Relaxed structures: P-3m1 Li2CeP2(0001) on I4/mmm Sr4As2O(001)

5 cells of Li2CeP2(0001) on 3 of Sr4As2O(001), with [1-100] along [1-10]; the film is strained by −0.8% and −4.5% in the plane and +1.7% along its normal. The learned potential PET-MAD placed the film on the substrate, for up to three pairs of terminations. DFT then relaxed up to 6 Å on each side of the interface, with the rest of the substrate held and the rest of the film rigid, and the same atoms of each slab alone.

The interface (18 As, 20 Ce, 40 Li, 9 O, 40 P and 36 Sr atoms), relaxed in r2SCAN+rVV10:
163
Lattice="4.8388 4.8388 0 -9.6777 4.8388 0 0 0 64" pbc="T T F"
Sr 0.001 0.007 7.491
Sr -4.838 4.846 7.491
Sr 0.001 4.846 7.491
As -2.423 2.415 8.024
As 2.415 2.415 8.024
As -2.423 7.254 8.024
O -4.839 4.838 10.095
O 0 4.838 10.095
O 4.839 4.838 10.095
Sr -0.003 2.42 10.223
Sr -7.26 4.838 10.221
Sr -2.421 4.838 10.221
Sr 2.418 4.838 10.221
Sr -4.841 7.259 10.223
Sr -0.003 7.259 10.223
As -2.419 2.419 12.48
As 2.419 2.419 12.48
As -2.419 7.258 12.48
Sr 0 0 13.089
Sr -4.839 4.839 13.089
Sr 0 4.839 13.089
Sr -2.419 2.419 15.591
Sr 2.419 2.419 15.591
Sr -2.419 7.258 15.591
As 0 0 16.201
As -4.839 4.839 16.201
As 0 4.839 16.201
Sr -4.839 2.419 18.416
O -2.419 2.419 18.416
Sr 0 2.419 18.416
O 2.419 2.419 18.416
Sr -7.258 4.839 18.416
Sr -2.419 4.839 18.416
Sr 2.419 4.839 18.416
Sr -4.839 7.258 18.416
O -2.419 7.258 18.416
As 0 0 20.631
As -4.839 4.839 20.631
As 0 4.839 20.631
Sr -2.419 2.419 21.24
Sr 2.419 2.419 21.24
Sr -2.419 7.258 21.24
Sr 0 0 23.742
Sr -4.839 4.839 23.742
Sr 0 4.839 23.742
As -2.419 2.419 24.352
As 2.419 2.419 24.352
As -2.419 7.258 24.352
O -4.856 4.849 26.378
O -4.83 9.662 26.368
Sr -4.848 2.44 26.471
Sr 0 2.397 26.505
Sr -2.442 4.84 26.5
Sr 2.438 4.831 26.471
O -0.002 4.838 26.567
Sr -7.267 4.817 26.668
Sr -4.863 7.253 26.663
As -2.449 2.392 28.669
As 2.276 2.505 28.775
As -2.34 7.119 28.774
Sr 0.068 4.916 29.204
Sr -0.279 0.312 29.744
Sr -4.513 4.579 29.728
Li -6.234 7.063 30.928
Li -2.6 8.311 30.925
Li -2.749 2.108 31.224
Li 1.135 2.961 31.339
Li -1.896 5.999 31.337
P -5.065 2.74 32.23
P -1.14 3.726 32.18
P 2.711 4.637 32.234
P -7.926 5.619 32.269
P -4.082 6.622 32.262
Ce -0.511 1.455 33.848
Ce -3.412 4.357 33.845
Ce 0.463 5.33 33.833
Ce -6.302 7.268 33.943
Ce -2.437 8.241 33.942
P -2.748 2.12 35.442
P 1.111 3.088 35.46
P -5.633 5.021 35.49
P -1.779 5.978 35.46
P -4.685 8.911 35.491
Li -4.991 2.779 36.464
Li -1.12 3.747 36.464
Li 2.752 4.715 36.464
Li -7.894 5.683 36.464
Li -4.023 6.65 36.464
Li -2.762 2.107 38.058
Li 1.109 3.074 38.058
Li -5.665 5.01 38.058
Li -1.794 5.978 38.058
Li -4.697 8.881 38.058
P -5.015 2.758 39.047
P -1.144 3.726 39.047
P 2.727 4.694 39.047
P -7.918 5.661 39.047
P -4.047 6.629 39.047
Ce -0.49 1.474 40.633
Ce -3.393 4.377 40.633
Ce 0.478 5.345 40.633
Ce -6.296 7.281 40.633
Ce -2.425 8.248 40.633
P -2.738 2.126 42.218
P 1.133 3.094 42.218
P -5.641 5.03 42.218
P -1.77 5.997 42.218
P -4.674 8.901 42.218
Li -4.991 2.779 43.206
Li -1.12 3.747 43.206
Li 2.752 4.715 43.206
Li -7.894 5.683 43.206
Li -4.023 6.65 43.206
Li -2.762 2.107 44.8
Li 1.109 3.074 44.8
Li -5.665 5.01 44.8
Li -1.794 5.978 44.8
Li -4.697 8.881 44.8
P -5.015 2.758 45.788
P -1.144 3.726 45.788
P 2.727 4.694 45.788
P -7.918 5.661 45.788
P -4.047 6.629 45.788
Ce -0.49 1.474 47.375
Ce -3.393 4.377 47.375
Ce 0.478 5.345 47.375
Ce -6.296 7.281 47.375
Ce -2.425 8.248 47.375
P -2.738 2.126 48.959
P 1.133 3.094 48.959
P -5.641 5.03 48.959
P -1.77 5.997 48.959
P -4.674 8.901 48.959
Li -4.991 2.779 49.947
Li -1.12 3.747 49.947
Li 2.752 4.715 49.947
Li -7.894 5.683 49.947
Li -4.023 6.65 49.947
Li -2.762 2.107 51.541
Li 1.109 3.074 51.541
Li -5.665 5.01 51.541
Li -1.794 5.978 51.541
Li -4.697 8.881 51.541
P -5.007 2.764 52.501
P -1.136 3.732 52.501
P 2.735 4.699 52.501
P -7.91 5.667 52.501
P -4.039 6.635 52.501
Ce -0.475 1.485 54.076
Ce -3.379 4.388 54.076
Ce 0.493 5.356 54.076
Ce -6.282 7.291 54.076
Ce -2.411 8.259 54.076
P -2.727 2.136 55.673
P 1.144 3.103 55.673
P -5.63 5.039 55.673
P -1.759 6.007 55.673
P -4.663 8.91 55.673
Li -4.976 2.792 56.56
Li -1.105 3.76 56.56
Li 2.766 4.727 56.56
Li -7.879 5.695 56.56
Li -4.008 6.663 56.56

The strained slab of P-3m1 Li2CeP2(0001) alone (20 Ce, 40 Li and 40 P atoms), relaxed in r2SCAN+rVV10:
100
Lattice="4.8388 4.8388 0 -9.6777 4.8388 0 0 0 38.4" pbc="T T F"
Li -2.817 2.058 6.588
Li 1.054 3.026 6.588
Li -5.72 4.962 6.588
Li -1.849 5.93 6.588
Li -4.752 8.833 6.588
P -5.063 2.715 7.492
P -1.192 3.683 7.492
P 2.679 4.651 7.492
P -7.966 5.618 7.492
P -4.095 6.586 7.492
Ce -0.534 1.437 9.089
Ce -3.437 4.34 9.09
Ce 0.434 5.308 9.09
Ce -6.34 7.243 9.089
Ce -2.469 8.211 9.09
P -2.777 2.097 10.679
P 1.094 3.064 10.679
P -5.68 5 10.679
P -1.809 5.968 10.679
P -4.713 8.871 10.679
Li -5.022 2.754 11.661
Li -1.151 3.722 11.661
Li 2.72 4.69 11.661
Li -7.926 5.657 11.661
Li -4.054 6.625 11.661
Li -2.794 2.082 13.256
Li 1.077 3.049 13.256
Li -5.697 4.985 13.256
Li -1.826 5.953 13.256
Li -4.729 8.856 13.256
P -5.046 2.733 14.244
P -1.175 3.701 14.244
P 2.696 4.668 14.244
P -7.95 5.636 14.244
P -4.079 6.604 14.244
Ce -0.522 1.449 15.831
Ce -3.425 4.352 15.831
Ce 0.446 5.32 15.831
Ce -6.328 7.255 15.831
Ce -2.457 8.223 15.831
P -2.77 2.101 17.415
P 1.101 3.069 17.415
P -5.673 5.005 17.415
P -1.802 5.972 17.415
P -4.706 8.876 17.415
Li -5.022 2.754 18.403
Li -1.151 3.722 18.403
Li 2.72 4.69 18.403
Li -7.926 5.657 18.403
Li -4.054 6.625 18.403
Li -2.794 2.082 19.997
Li 1.077 3.049 19.997
Li -5.697 4.985 19.997
Li -1.826 5.953 19.997
Li -4.729 8.856 19.997
P -5.046 2.733 20.986
P -1.175 3.701 20.986
P 2.696 4.668 20.986
P -7.95 5.636 20.986
P -4.079 6.604 20.986
Ce -0.522 1.449 22.572
Ce -3.425 4.352 22.572
Ce 0.446 5.32 22.572
Ce -6.328 7.255 22.572
Ce -2.457 8.223 22.572
P -2.77 2.101 24.157
P 1.101 3.069 24.157
P -5.673 5.005 24.157
P -1.802 5.972 24.157
P -4.706 8.876 24.157
Li -5.022 2.754 25.145
Li -1.151 3.722 25.145
Li 2.72 4.69 25.145
Li -7.926 5.657 25.145
Li -4.054 6.625 25.145
Li -2.794 2.082 26.739
Li 1.077 3.049 26.739
Li -5.697 4.985 26.739
Li -1.826 5.953 26.739
Li -4.729 8.856 26.739
P -5.038 2.739 27.699
P -1.167 3.706 27.699
P 2.704 4.674 27.699
P -7.942 5.642 27.699
P -4.071 6.61 27.699
Ce -0.507 1.46 29.273
Ce -3.41 4.363 29.273
Ce 0.461 5.331 29.273
Ce -6.314 7.266 29.273
Ce -2.442 8.234 29.273
P -2.759 2.111 30.871
P 1.112 3.078 30.871
P -5.662 5.014 30.871
P -1.791 5.982 30.871
P -4.694 8.885 30.871
Li -5.008 2.767 31.758
Li -1.136 3.734 31.758
Li 2.735 4.702 31.758
Li -7.911 5.67 31.758
Li -4.04 6.638 31.758
